Relaxed structures from a DFT study of the etch step (*N)2(*NH)Si(NH2) + HF(g) + HF(g) → (*N)2SiF(NH2)···*NH2 + HF(g) (HF adding across the Si-N back bond (to *NH), with a second HF as the proton's relay) on β-Si3N4(0001) with 6.0 NH2 and 6.0 NH per nm²

They can include metastable forms and reference structures, such as a clean host or a free molecule. Learned potentials proposed many of the starting structures, and made any amorphous part.

A slab (F2H47N69Si45), relaxed in r2SCAN+rVV10 with the first 60 atoms held:
163
Lattice="13.1581 0 0 -6.5791 11.3953 0 0 0 25" pbc="T T F"
H 10.907 0.976 6
H 6.859 1.361 6
H 1.971 1.461 6
H 4.328 4.775 6
H 0.28 5.159 6
H 8.55 5.26 6
H -2.251 8.573 6
H 6.859 8.958 6
H 1.971 9.058 6
H 4.546 1.866 6.36
H -0.657 2.727 6.36
H 9.269 3.005 6.359
H -2.033 5.664 6.36
H 5.922 6.525 6.36
H 2.689 6.803 6.359
H 4.546 9.463 6.36
H -0.657 10.323 6.36
H -3.89 10.602 6.359
N 8.772 0 7.197
Si 10.487 0.212 7.197
Si 7.731 1.379 7.197
Si 1.52 2.207 7.197
N -0.203 2.392 7.197
N 4.609 2.426 7.197
N 8.752 2.779 7.197
N 2.193 3.798 7.197
Si 3.908 4.011 7.197
Si 1.152 5.177 7.197
Si 8.099 6.006 7.197
N -1.97 6.225 7.197
N 6.376 6.191 7.197
N 2.173 6.577 7.197
N -4.386 7.597 7.197
Si -2.672 7.809 7.197
Si 7.731 8.975 7.197
Si 1.52 9.804 7.197
N -0.203 9.989 7.197
N 4.609 10.023 7.197
N -4.406 10.375 7.197
N 4.386 0 8.649
N 10.985 1.02 8.649
N 1.97 1.372 8.649
N 6.783 1.406 8.649
Si 5.059 1.591 8.649
Si -1.152 2.42 8.649
Si 9.251 3.586 8.649
N -2.193 3.799 8.649
N 4.406 4.818 8.649
N 0.203 5.205 8.649
N 8.549 5.171 8.649
Si -1.52 5.389 8.649
Si 5.427 6.218 8.649
Si 2.672 7.384 8.649
N 4.386 7.597 8.649
N -2.173 8.617 8.649
N 1.97 8.969 8.649
N 6.782 9.003 8.649
Si 5.059 9.188 8.649
Si -1.152 10.017 8.649
Si -3.908 11.183 8.649
N 8.771 0 10.136
Si 10.489 0.197 10.084
Si 7.734 1.392 10.105
Si 1.51 2.206 10.103
N -0.217 2.388 10.093
N 4.619 2.41 10.097
N 8.762 2.789 10.098
N 2.193 3.795 10.123
Si 3.913 3.997 10.102
Si 1.16 5.187 10.105
Si 8.086 6.006 10.108
N -1.96 6.214 10.095
N 6.359 6.188 10.094
N 2.178 6.593 10.092
N -4.387 7.597 10.121
Si -2.667 7.797 10.102
Si 7.74 8.986 10.101
Si 1.501 9.803 10.103
N -0.222 9.988 10.098
N 4.618 10.011 10.096
N -4.399 10.39 10.095
N 10.99 1.007 11.542
Si -1.163 2.425 11.544
N 1.938 1.371 11.562
N 6.796 1.41 11.563
Si 5.071 1.586 11.562
Si 9.246 3.613 11.555
N -2.191 3.804 11.628
N 4.4 4.8 11.554
N 0.223 5.213 11.56
N 8.532 5.181 11.563
Si -1.493 5.387 11.552
Si 5.411 6.199 11.554
Si 2.667 7.401 11.551
N 4.385 7.598 11.642
N -2.171 8.592 11.559
N 1.953 8.98 11.56
N 6.797 9.019 11.555
Si 5.084 9.174 11.551
Si -1.173 10 11.559
Si -3.92 11.195 11.562
N -2.199 11.393 11.653
Si 10.429 0.189 12.931
N 4.556 2.455 12.941
N 8.781 2.705 12.924
N -2.01 6.246 12.935
N 6.405 6.202 12.934
N 2.173 6.538 12.929
N -0.168 10.014 12.945
N 4.56 10.045 12.941
N -4.415 10.315 12.943
Si 7.718 1.38 13.031
Si 1.529 2.211 13.027
N -0.182 2.414 12.95
Si 3.883 4.028 13.024
Si 1.147 5.178 13.043
Si 8.095 6 13.049
Si -2.686 7.811 13.025
Si 7.726 8.941 13.022
Si 1.518 9.79 13.029
N 2.177 3.797 13.162
N 8.775 7.584 13.151
N 2.182 11.393 13.203
H 4.139 1.829 13.631
H -0.527 3.099 13.623
H 2.916 6.501 13.626
H 6.051 6.848 13.637
H 4.116 9.406 13.603
H -3.66 10.271 13.627
H -0.517 10.676 13.636
H -2.156 5.613 13.713
H 9.267 3.014 13.763
H 12.125 1.122 14.282
N 11.116 0.982 14.432
N 6.735 1.327 14.443
N 2.068 1.381 14.438
N 4.299 4.929 14.432
N -2.258 8.7 14.439
N 6.733 8.84 14.426
N 2.096 8.975 14.438
H 1.797 0.411 14.53
N 0.25 5.203 14.485
N 8.363 5.203 14.542
H 6.036 2.045 14.562
H 5.266 5.134 14.631
H 1.805 8.015 14.57
H -1.282 8.894 14.609
H 6.07 9.566 14.639
H 10.776 1.962 14.694
H 7.814 4.36 14.652
H -0.404 5.931 14.71
H 9.286 5.001 14.906
F 10.637 3.406 15.133
H 10.976 0.383 15.242
H 0.313 4.492 15.199
H 7.218 1.128 15.308
H 1.873 1.888 15.293
H 3.785 4.681 15.265
H -2.731 8.405 15.282
H 7.173 8.459 15.251
H 1.99 9.503 15.293
H -1.372 3.2 15.802
F -0.483 2.92 16.188

A slab (F2H47N69Si45), relaxed in r2SCAN+rVV10 with the first 60 atoms held:
163
Lattice="13.1581 0 0 -6.5791 11.3953 0 0 0 25" pbc="T T F"
H 10.907 0.976 6
H 6.859 1.361 6
H 1.971 1.461 6
H 4.328 4.775 6
H 0.28 5.159 6
H 8.55 5.26 6
H -2.251 8.573 6
H 6.859 8.958 6
H 1.971 9.058 6
H 4.546 1.866 6.36
H -0.657 2.727 6.36
H 9.269 3.005 6.359
H -2.033 5.664 6.36
H 5.922 6.525 6.36
H 2.689 6.803 6.359
H 4.546 9.463 6.36
H -0.657 10.323 6.36
H -3.89 10.602 6.359
N 8.772 0 7.197
Si 10.487 0.212 7.197
Si 7.731 1.379 7.197
Si 1.52 2.207 7.197
N -0.203 2.392 7.197
N 4.609 2.426 7.197
N 8.752 2.779 7.197
N 2.193 3.798 7.197
Si 3.908 4.011 7.197
Si 1.152 5.177 7.197
Si 8.099 6.006 7.197
N -1.97 6.225 7.197
N 6.376 6.191 7.197
N 2.173 6.577 7.197
N -4.386 7.597 7.197
Si -2.672 7.809 7.197
Si 7.731 8.975 7.197
Si 1.52 9.804 7.197
N -0.203 9.989 7.197
N 4.609 10.023 7.197
N -4.406 10.375 7.197
N 4.386 0 8.649
N 10.985 1.02 8.649
N 1.97 1.372 8.649
N 6.783 1.406 8.649
Si 5.059 1.591 8.649
Si -1.152 2.42 8.649
Si 9.251 3.586 8.649
N -2.193 3.799 8.649
N 4.406 4.818 8.649
N 0.203 5.205 8.649
N 8.549 5.171 8.649
Si -1.52 5.389 8.649
Si 5.427 6.218 8.649
Si 2.672 7.384 8.649
N 4.386 7.597 8.649
N -2.173 8.617 8.649
N 1.97 8.969 8.649
N 6.782 9.003 8.649
Si 5.059 9.188 8.649
Si -1.152 10.017 8.649
Si -3.908 11.183 8.649
N 8.777 0.003 10.122
Si 10.499 0.202 10.112
Si 7.739 1.387 10.099
Si 1.497 2.206 10.101
N -0.23 2.388 10.116
N 4.61 2.412 10.092
N 8.767 2.789 10.097
N 2.188 3.795 10.125
Si 3.91 3.998 10.099
Si 1.161 5.189 10.098
Si 8.087 6.007 10.1
N -1.963 6.21 10.094
N 6.364 6.186 10.091
N 2.183 6.587 10.091
N -4.385 7.596 10.125
Si -2.666 7.797 10.1
Si 7.741 8.986 10.1
Si 1.506 9.809 10.099
N -0.22 9.993 10.095
N 4.622 10.012 10.093
N -4.4 10.391 10.095
N 6.79 1.422 11.545
N 4.409 4.801 11.549
Si 5.417 6.2 11.55
Si 2.676 7.409 11.544
N 1.948 8.971 11.545
Si 5.083 9.173 11.545
N 11 0.98 11.595
N 1.929 1.372 11.559
Si 5.073 1.592 11.554
Si -1.172 2.389 11.59
Si 9.25 3.603 11.553
N 0.221 5.223 11.555
N 8.54 5.177 11.553
Si -1.501 5.388 11.553
N 4.394 7.591 11.627
N -2.176 8.6 11.552
N 6.8 9.009 11.553
Si -1.171 10.006 11.554
Si -3.917 11.197 11.56
N 4.38 0.004 11.651
N -2.186 3.795 11.664
N 4.573 2.465 12.934
N 8.739 2.722 12.927
N 6.418 6.199 12.935
N -2.021 6.253 12.931
N 2.192 6.552 12.932
N -0.174 9.99 12.939
N 4.568 10.014 12.931
N -4.41 10.313 12.938
Si 10.449 0.165 13.049
Si 7.712 1.353 13.009
Si 1.569 2.226 13.019
N -0.174 2.472 13.032
Si 3.905 4.036 13.02
Si 1.168 5.202 13.009
Si 8.113 6.003 13.016
Si -2.685 7.826 13.017
Si 7.718 8.951 13.021
Si 1.522 9.792 13.014
N 2.162 11.384 13.113
N 2.194 3.818 13.152
N 8.771 7.59 13.18
H -0.364 3.412 13.413
H 4.163 1.833 13.622
H -2.413 5.618 13.624
H 2.937 6.521 13.626
H 6.073 6.862 13.627
H 4.168 9.373 13.616
H -3.652 10.269 13.619
H -0.512 10.657 13.631
H 9.364 2.885 13.705
N 6.739 1.285 14.428
N 2.168 1.382 14.389
N 4.303 4.927 14.44
N 0.156 5.135 14.396
N 8.655 5.167 14.437
N -2.253 8.72 14.43
N 6.722 8.865 14.428
N 2.103 9.003 14.428
H 1.878 0.429 14.542
H -0.516 5.879 14.517
N 10.883 0.709 14.605
H 6.068 2.016 14.609
H -0.404 2.274 14.611
H 5.273 5.118 14.641
H -1.276 8.916 14.586
H 6.03 9.583 14.579
H 8.191 4.295 14.651
H 1.789 8.074 14.66
H 11.833 0.62 14.919
H 10.439 1.472 15.089
H 2.215 1.912 15.248
H 2.229 9.588 15.241
H 7.2 0.969 15.269
H 3.794 4.643 15.267
H 0.631 4.907 15.26
H 8.68 5.756 15.258
H -2.713 8.422 15.278
H 7.21 8.635 15.282
F -0.404 2.368 15.611
H 0.79 3.073 16.266
F 1.564 3.512 16.61

A slab (F2H47N69Si45), relaxed in r2SCAN+rVV10 with the first 60 atoms held:
163
Lattice="13.1581 0 0 -6.5791 11.3953 0 0 0 25" pbc="T T F"
H 10.907 0.976 6
H 6.859 1.361 6
H 1.971 1.461 6
H 4.328 4.775 6
H 0.28 5.159 6
H 8.55 5.26 6
H -2.251 8.573 6
H 6.859 8.958 6
H 1.971 9.058 6
H 4.546 1.866 6.36
H -0.657 2.727 6.36
H 9.269 3.005 6.359
H -2.033 5.664 6.36
H 5.922 6.525 6.36
H 2.689 6.803 6.359
H 4.546 9.463 6.36
H -0.657 10.323 6.36
H -3.89 10.602 6.359
N 8.772 0 7.197
Si 10.487 0.212 7.197
Si 7.731 1.379 7.197
Si 1.52 2.207 7.197
N -0.203 2.392 7.197
N 4.609 2.426 7.197
N 8.752 2.779 7.197
N 2.193 3.798 7.197
Si 3.908 4.011 7.197
Si 1.152 5.177 7.197
Si 8.099 6.006 7.197
N -1.97 6.225 7.197
N 6.376 6.191 7.197
N 2.173 6.577 7.197
N -4.386 7.597 7.197
Si -2.672 7.809 7.197
Si 7.731 8.975 7.197
Si 1.52 9.804 7.197
N -0.203 9.989 7.197
N 4.609 10.023 7.197
N -4.406 10.375 7.197
N 4.386 0 8.649
N 10.985 1.02 8.649
N 1.97 1.372 8.649
N 6.783 1.406 8.649
Si 5.059 1.591 8.649
Si -1.152 2.42 8.649
Si 9.251 3.586 8.649
N -2.193 3.799 8.649
N 4.406 4.818 8.649
N 0.203 5.205 8.649
N 8.549 5.171 8.649
Si -1.52 5.389 8.649
Si 5.427 6.218 8.649
Si 2.672 7.384 8.649
N 4.386 7.597 8.649
N -2.173 8.617 8.649
N 1.97 8.969 8.649
N 6.782 9.003 8.649
Si 5.059 9.188 8.649
Si -1.152 10.017 8.649
Si -3.908 11.183 8.649
Si 10.493 0.201 10.106
Si 7.738 1.387 10.101
Si 1.508 2.207 10.102
N -0.218 2.397 10.099
N 4.619 2.412 10.096
N 8.757 2.792 10.092
N 2.193 3.801 10.125
Si 3.917 3.997 10.104
Si 1.162 5.188 10.088
Si 8.085 6.007 10.101
N -1.964 6.211 10.095
N 6.36 6.189 10.096
N 2.18 6.592 10.097
N -4.384 7.596 10.128
Si -2.665 7.8 10.102
Si 7.74 8.986 10.101
Si 1.506 9.805 10.102
N -0.219 9.985 10.095
N 4.62 10.01 10.096
N -4.395 10.386 10.093
N 2.193 11.393 10.126
N 1.969 1.379 11.547
N 0.207 5.221 11.546
Si -1.52 5.378 11.549
N 10.983 1.005 11.56
N 6.796 1.415 11.554
Si 5.078 1.583 11.558
Si -1.163 2.403 11.563
Si 9.239 3.598 11.555
N 10.959 3.795 11.648
N 4.41 4.8 11.559
N 8.534 5.177 11.556
Si 5.417 6.204 11.56
Si 2.675 7.408 11.553
N -2.157 8.589 11.561
N 1.953 8.972 11.556
N 6.799 9.007 11.555
Si 5.082 9.188 11.559
Si -1.157 10.002 11.561
Si -3.908 11.198 11.555
N -2.189 11.39 11.649
N 4.39 7.598 11.651
N -0.143 2.408 12.926
N 4.58 2.449 12.944
N 8.744 2.729 12.938
Si 1.203 5.135 12.937
N 6.414 6.202 12.948
N 2.183 6.522 12.941
N -0.15 10.009 12.942
N 4.582 10.059 12.938
N -4.407 10.318 12.929
Si 10.487 0.231 13.037
Si 7.722 1.36 13.02
Si 1.546 2.183 13.028
Si 3.915 4.016 13.029
Si 8.107 6.001 13.022
N -2.014 6.23 12.962
Si -2.683 7.824 13.025
Si 7.726 8.957 13.021
Si 1.548 9.812 13.021
N 2.201 3.784 13.145
N 8.777 0.004 13.172
N 8.774 7.588 13.176
H 4.153 1.821 13.628
H 9.505 2.684 13.616
H -2.552 5.606 13.573
H 2.966 6.432 13.595
H 6.069 6.867 13.639
H 4.193 9.43 13.638
H -3.677 10.318 13.639
H -0.485 10.695 13.619
H -0.569 2.713 13.797
H -0.618 5.93 14.19
N 6.727 1.275 14.427
N 2.14 1.393 14.429
N 8.699 5.176 14.418
N 0.182 5.319 14.437
N -2.233 8.712 14.429
N 6.733 8.882 14.431
N 2.129 8.988 14.421
N 10.871 1.111 14.459
N 4.274 4.916 14.454
H 1.79 0.469 14.631
H 6.053 2.01 14.587
H 8.399 4.224 14.569
H 1.872 8.026 14.568
H -1.264 8.961 14.559
H 6.092 9.645 14.593
H 5.237 5.113 14.676
H 11.788 1.361 14.794
H -0.174 4.407 14.89
H 10.237 0.986 15.233
H 0.75 5.749 15.164
H 7.204 1.018 15.279
H 2.121 1.984 15.254
H 3.755 4.596 15.265
H 8.677 5.712 15.274
H -2.672 8.427 15.292
H 7.228 8.639 15.278
H 2.132 9.518 15.28
F -0.382 3.17 15.665
H 0.822 3.402 16.174
F 1.767 3.675 16.433

A slab (FH46N69Si45), relaxed in r2SCAN+rVV10 with the first 60 atoms held:
161
Lattice="13.1581 0 0 -6.5791 11.3953 0 0 0 25" pbc="T T F"
H 10.907 0.976 6
H 6.859 1.361 6
H 1.971 1.461 6
H 4.328 4.775 6
H 0.28 5.159 6
H 8.55 5.26 6
H -2.251 8.573 6
H 6.859 8.958 6
H 1.971 9.058 6
H 4.546 1.866 6.36
H -0.657 2.727 6.36
H 9.269 3.005 6.359
H -2.033 5.664 6.36
H 5.922 6.525 6.36
H 2.689 6.803 6.359
H 4.546 9.463 6.36
H -0.657 10.323 6.36
H -3.89 10.602 6.359
N 8.772 0 7.197
Si 10.487 0.212 7.197
Si 7.731 1.379 7.197
Si 1.52 2.207 7.197
N -0.203 2.392 7.197
N 4.609 2.426 7.197
N 8.752 2.779 7.197
N 2.193 3.798 7.197
Si 3.908 4.011 7.197
Si 1.152 5.177 7.197
Si 8.099 6.006 7.197
N -1.97 6.225 7.197
N 6.376 6.191 7.197
N 2.173 6.577 7.197
N -4.386 7.597 7.197
Si -2.672 7.809 7.197
Si 7.731 8.975 7.197
Si 1.52 9.804 7.197
N -0.203 9.989 7.197
N 4.609 10.023 7.197
N -4.406 10.375 7.197
N 4.386 0 8.649
N 10.985 1.02 8.649
N 1.97 1.372 8.649
N 6.783 1.406 8.649
Si 5.059 1.591 8.649
Si -1.152 2.42 8.649
Si 9.251 3.586 8.649
N -2.193 3.799 8.649
N 4.406 4.818 8.649
N 0.203 5.205 8.649
N 8.549 5.171 8.649
Si -1.52 5.389 8.649
Si 5.427 6.218 8.649
Si 2.672 7.384 8.649
N 4.386 7.597 8.649
N -2.173 8.617 8.649
N 1.97 8.969 8.649
N 6.782 9.003 8.649
Si 5.059 9.188 8.649
Si -1.152 10.017 8.649
Si -3.908 11.183 8.649
Si 10.503 0.193 10.107
Si 7.738 1.382 10.099
Si 1.518 2.193 10.139
N -0.221 2.406 10.109
N 4.62 2.414 10.09
N 8.754 2.787 10.09
N 2.191 3.79 10.118
Si 3.909 3.995 10.097
Si 1.159 5.177 10.096
Si 8.073 6.011 10.101
N -1.967 6.22 10.081
N 6.349 6.18 10.102
N 2.175 6.586 10.09
N 8.769 7.596 10.131
Si -2.669 7.803 10.099
Si 7.742 8.992 10.104
Si 1.508 9.799 10.104
N -0.213 9.989 10.091
N 4.628 10.007 10.101
N -4.39 10.384 10.087
N 2.203 11.392 10.14
Si 5.079 1.586 11.548
Si -1.228 2.45 11.505
Si 9.211 3.615 11.541
N 0.202 5.196 11.545
Si -1.513 5.406 11.535
Si -1.163 10.002 11.549
N 4.397 0.002 11.621
N 11.007 1.001 11.581
N 1.918 1.353 11.598
N 6.803 1.42 11.555
N 10.922 3.829 11.598
N 4.382 4.781 11.563
N 8.499 5.177 11.559
Si 5.398 6.177 11.567
Si 2.67 7.389 11.55
N 4.388 7.584 11.642
N -2.146 8.581 11.553
N 1.949 8.963 11.558
N 6.811 9.019 11.566
Si 5.091 9.165 11.558
Si -3.905 11.192 11.556
N 4.564 2.433 12.934
N 8.756 2.718 12.925
N -2.032 6.242 12.925
N 2.187 6.489 12.921
N -0.158 10.02 12.933
N 4.547 10.014 12.933
N -4.272 10.226 12.897
Si 10.477 0.182 13.027
Si 7.723 1.357 13.019
N -0.325 2.63 13.039
Si 3.798 3.962 12.996
Si 1.169 5.122 12.993
Si 8.093 6.001 13.029
N 6.398 6.203 12.957
Si -2.689 7.82 13.016
Si 7.755 8.966 13.026
Si 1.533 9.797 13.019
N 2.099 3.69 13.132
Si 1.392 1.959 13.191
N 8.769 7.572 13.199
N 2.192 11.392 13.186
H -0.43 3.587 13.408
F 0.456 0.522 13.536
H 4.121 1.781 13.581
H -2.438 5.604 13.606
H 2.946 6.433 13.601
H 6.062 6.893 13.628
H 4.136 9.379 13.615
H -3.559 10.245 13.619
H -0.505 10.687 13.62
H -0.919 2.092 13.699
H 9.428 2.84 13.672
N 6.73 1.308 14.427
N 4.237 4.884 14.401
N 0.131 5.113 14.384
N 8.644 5.146 14.438
N -2.206 8.68 14.439
N 6.742 8.911 14.426
N 2.09 8.954 14.419
N 11.027 0.988 14.474
H 6.027 2.024 14.541
H 5.217 5.094 14.529
H -0.494 5.893 14.527
H 1.797 7.995 14.538
H 6.124 9.703 14.537
H 8.202 4.256 14.622
H -1.219 8.864 14.551
N 2.248 1.604 14.658
H 11.886 0.611 14.857
H 2.044 0.763 15.171
H 10.337 1.109 15.2
H 2.699 2.317 15.205
H 0.559 4.793 15.241
H 7.18 1.058 15.294
H 3.797 4.614 15.269
H 8.621 5.724 15.269
H -2.617 8.333 15.295
H 7.252 8.733 15.28
H 2.045 9.473 15.285

A slab (FH46N69Si45), relaxed in r2SCAN+rVV10 with the first 60 atoms held:
161
Lattice="13.1581 0 0 -6.5791 11.3953 0 0 0 25" pbc="T T F"
H 10.907 0.976 6
H 6.859 1.361 6
H 1.971 1.461 6
H 4.328 4.775 6
H 0.28 5.159 6
H 8.55 5.26 6
H -2.251 8.573 6
H 6.859 8.958 6
H 1.971 9.058 6
H 4.546 1.866 6.36
H -0.657 2.727 6.36
H 9.269 3.005 6.359
H -2.033 5.664 6.36
H 5.922 6.525 6.36
H 2.689 6.803 6.359
H 4.546 9.463 6.36
H -0.657 10.323 6.36
H -3.89 10.602 6.359
N 8.772 0 7.197
Si 10.487 0.212 7.197
Si 7.731 1.379 7.197
Si 1.52 2.207 7.197
N -0.203 2.392 7.197
N 4.609 2.426 7.197
N 8.752 2.779 7.197
N 2.193 3.798 7.197
Si 3.908 4.011 7.197
Si 1.152 5.177 7.197
Si 8.099 6.006 7.197
N -1.97 6.225 7.197
N 6.376 6.191 7.197
N 2.173 6.577 7.197
N -4.386 7.597 7.197
Si -2.672 7.809 7.197
Si 7.731 8.975 7.197
Si 1.52 9.804 7.197
N -0.203 9.989 7.197
N 4.609 10.023 7.197
N -4.406 10.375 7.197
N 4.386 0 8.649
N 10.985 1.02 8.649
N 1.97 1.372 8.649
N 6.783 1.406 8.649
Si 5.059 1.591 8.649
Si -1.152 2.42 8.649
Si 9.251 3.586 8.649
N -2.193 3.799 8.649
N 4.406 4.818 8.649
N 0.203 5.205 8.649
N 8.549 5.171 8.649
Si -1.52 5.389 8.649
Si 5.427 6.218 8.649
Si 2.672 7.384 8.649
N 4.386 7.597 8.649
N -2.173 8.617 8.649
N 1.97 8.969 8.649
N 6.782 9.003 8.649
Si 5.059 9.188 8.649
Si -1.152 10.017 8.649
Si -3.908 11.183 8.649
Si 10.5 0.189 10.098
Si 7.749 1.371 10.09
N -0.221 2.403 10.086
N 4.628 2.423 10.092
N 8.761 2.783 10.089
N 2.192 3.782 10.131
Si 3.907 4.002 10.099
Si 1.162 5.17 10.097
Si 8.081 6.015 10.096
N -1.948 6.222 10.093
N 6.358 6.191 10.093
N 2.169 6.585 10.092
N -4.382 7.599 10.125
Si -2.663 7.806 10.104
Si 7.745 8.994 10.102
Si 1.501 9.795 10.104
N -0.221 9.991 10.098
N 4.627 10.007 10.096
N -4.395 10.398 10.106
N 2.207 11.381 10.123
Si 1.51 2.185 10.154
N 6.822 1.375 11.539
Si 5.109 1.608 11.547
Si -1.213 2.434 11.479
Si 9.224 3.611 11.538
N 4.369 4.834 11.538
N 8.518 5.178 11.55
Si -1.497 5.399 11.549
Si 5.407 6.205 11.549
Si 5.086 9.168 11.548
N 11.001 0.995 11.566
N 1.881 1.365 11.638
N 10.94 3.819 11.617
N 0.222 5.162 11.561
Si 2.663 7.385 11.555
N 4.379 7.595 11.645
N -2.173 8.61 11.558
N 1.943 8.959 11.558
N 6.798 8.986 11.551
Si -1.178 10.026 11.558
Si -3.926 11.219 11.587
N 4.385 0.031 11.65
N -0.229 2.494 12.931
N 4.798 2.58 12.912
N 8.751 2.719 12.918
N 6.408 6.202 12.936
N -2.013 6.257 12.931
N 2.178 6.491 12.935
N -0.166 10.011 12.94
N 4.582 10.033 12.932
N -4.431 10.3 12.932
Si 10.465 0.183 13.016
Si 7.727 1.352 13.01
Si 3.918 4.03 13.011
Si 1.193 5.1 13.008
Si 8.101 6.001 13.015
Si -2.687 7.835 13.023
Si 7.72 8.943 13.021
Si 1.525 9.791 13.018
N 2.218 3.722 13.208
N 8.77 7.578 13.184
N 2.189 11.382 13.166
Si 1.624 2.064 13.306
H -0.398 3.393 13.413
H -0.748 1.869 13.56
H -2.428 5.622 13.611
H 2.939 6.456 13.615
H 6.066 6.874 13.623
H 4.186 9.397 13.623
H -0.53 10.647 13.646
H 4.533 1.951 13.661
H 9.411 2.852 13.675
H -3.836 10.457 13.736
F 2.952 1.224 13.925
N 4.301 4.949 14.431
N 0.137 5.015 14.382
N 8.648 5.153 14.43
N -2.232 8.691 14.45
N 6.72 8.848 14.434
N 2.097 8.964 14.42
N 11.023 0.968 14.46
N 6.793 1.297 14.463
H -0.517 5.775 14.51
H 8.204 4.265 14.617
H 5.274 5.148 14.614
H 1.796 8.012 14.57
H -1.249 8.857 14.607
H 6.106 9.631 14.6
H 6.23 2.092 14.721
H 11.871 0.623 14.897
N 0.91 1.623 14.891
H 10.338 1.214 15.158
H 0.593 4.753 15.245
H 7.263 0.895 15.26
H 0.189 2.21 15.288
H 3.821 4.634 15.262
H 8.633 5.733 15.258
H -2.697 8.386 15.293
H 7.248 8.635 15.27
H 2.098 9.499 15.275
H 1.578 1.374 15.604

A slab (FH46N69Si45), relaxed in r2SCAN+rVV10 with the first 60 atoms held:
161
Lattice="13.1581 0 0 -6.5791 11.3953 0 0 0 25" pbc="T T F"
H 10.907 0.976 6
H 6.859 1.361 6
H 1.971 1.461 6
H 4.328 4.775 6
H 0.28 5.159 6
H 8.55 5.26 6
H -2.251 8.573 6
H 6.859 8.958 6
H 1.971 9.058 6
H 4.546 1.866 6.36
H -0.657 2.727 6.36
H 9.269 3.005 6.359
H -2.033 5.664 6.36
H 5.922 6.525 6.36
H 2.689 6.803 6.359
H 4.546 9.463 6.36
H -0.657 10.323 6.36
H -3.89 10.602 6.359
N 8.772 0 7.197
Si 10.487 0.212 7.197
Si 7.731 1.379 7.197
Si 1.52 2.207 7.197
N -0.203 2.392 7.197
N 4.609 2.426 7.197
N 8.752 2.779 7.197
N 2.193 3.798 7.197
Si 3.908 4.011 7.197
Si 1.152 5.177 7.197
Si 8.099 6.006 7.197
N -1.97 6.225 7.197
N 6.376 6.191 7.197
N 2.173 6.577 7.197
N -4.386 7.597 7.197
Si -2.672 7.809 7.197
Si 7.731 8.975 7.197
Si 1.52 9.804 7.197
N -0.203 9.989 7.197
N 4.609 10.023 7.197
N -4.406 10.375 7.197
N 4.386 0 8.649
N 10.985 1.02 8.649
N 1.97 1.372 8.649
N 6.783 1.406 8.649
Si 5.059 1.591 8.649
Si -1.152 2.42 8.649
Si 9.251 3.586 8.649
N -2.193 3.799 8.649
N 4.406 4.818 8.649
N 0.203 5.205 8.649
N 8.549 5.171 8.649
Si -1.52 5.389 8.649
Si 5.427 6.218 8.649
Si 2.672 7.384 8.649
N 4.386 7.597 8.649
N -2.173 8.617 8.649
N 1.97 8.969 8.649
N 6.782 9.003 8.649
Si 5.059 9.188 8.649
Si -1.152 10.017 8.649
Si -3.908 11.183 8.649
Si 10.505 0.192 10.104
Si 7.75 1.37 10.088
N -0.22 2.4 10.093
N 4.624 2.424 10.087
N 8.757 2.783 10.085
N 2.188 3.781 10.136
Si 3.904 4.004 10.101
Si 1.16 5.172 10.1
Si 8.074 6.012 10.099
N -1.953 6.224 10.088
N 6.35 6.188 10.1
N 2.173 6.584 10.091
N -4.387 7.597 10.129
Si -2.666 7.805 10.102
Si 7.743 8.991 10.102
Si 1.506 9.795 10.104
N -0.217 9.989 10.095
N 4.631 10.009 10.102
N -4.389 10.387 10.095
N 2.211 11.382 10.126
Si 1.512 2.184 10.15
N 6.819 1.375 11.532
Si 5.109 1.608 11.537
Si -1.223 2.448 11.485
Si 9.213 3.612 11.537
Si -1.504 5.402 11.543
N 4.397 0.025 11.646
N 11.007 1.001 11.576
N 1.903 1.343 11.622
N 10.925 3.827 11.6
N 4.347 4.83 11.551
N 0.215 5.174 11.558
N 8.505 5.176 11.551
Si 5.397 6.198 11.561
Si 2.667 7.382 11.557
N -2.166 8.602 11.556
N 1.947 8.956 11.558
N 6.804 9.008 11.561
Si 5.088 9.179 11.562
Si -1.168 10.017 11.556
Si -3.903 11.196 11.566
N 4.383 7.603 11.658
N -0.254 2.573 12.941
N 4.775 2.568 12.895
N 8.742 2.719 12.916
N 6.402 6.199 12.944
N -2.018 6.251 12.927
N 2.185 6.475 12.929
N -0.166 10.002 12.943
N -4.359 10.266 12.916
Si 10.453 0.21 13.034
Si 7.719 1.353 13.005
Si 3.873 4.004 13.019
Si 1.179 5.1 13.014
Si 8.096 5.993 13.022
Si -2.685 7.825 13.019
Si 7.741 8.94 13.021
Si 1.526 9.787 13.017
N 4.596 10.062 12.951
N 2.16 3.686 13.229
N 8.772 7.568 13.186
N 2.179 11.38 13.158
Si 1.586 1.986 13.264
H -0.379 3.51 13.356
H 4.509 1.937 13.642
H -0.786 2.052 13.64
H 9.446 2.79 13.643
H -2.436 5.615 13.606
H 2.939 6.44 13.616
H 6.059 6.866 13.634
H 4.188 9.425 13.636
H -0.519 10.66 13.636
H -3.68 10.335 13.669
H 0.107 0.29 13.887
F 2.942 1.456 14.145
N 0.706 0.916 14.42
N 6.772 1.289 14.448
N 4.272 4.92 14.435
N 0.128 5.056 14.385
N 8.655 5.149 14.429
N -2.232 8.691 14.443
N 6.746 8.861 14.435
N 2.108 8.958 14.413
N 10.876 1.058 14.484
H -0.525 5.812 14.527
H 8.257 4.238 14.604
H 5.249 5.111 14.599
H 1.813 8.003 14.558
H -1.25 8.874 14.584
H 6.077 9.595 14.607
H 6.197 2.076 14.702
H 1.351 0.299 14.893
H 11.77 0.942 14.955
H 10.129 1.15 15.156
H 0.527 4.709 15.244
H 7.232 0.886 15.252
H 3.813 4.59 15.273
H 8.635 5.714 15.267
H -2.674 8.368 15.292
H 7.252 8.629 15.278
H 2.102 9.487 15.273
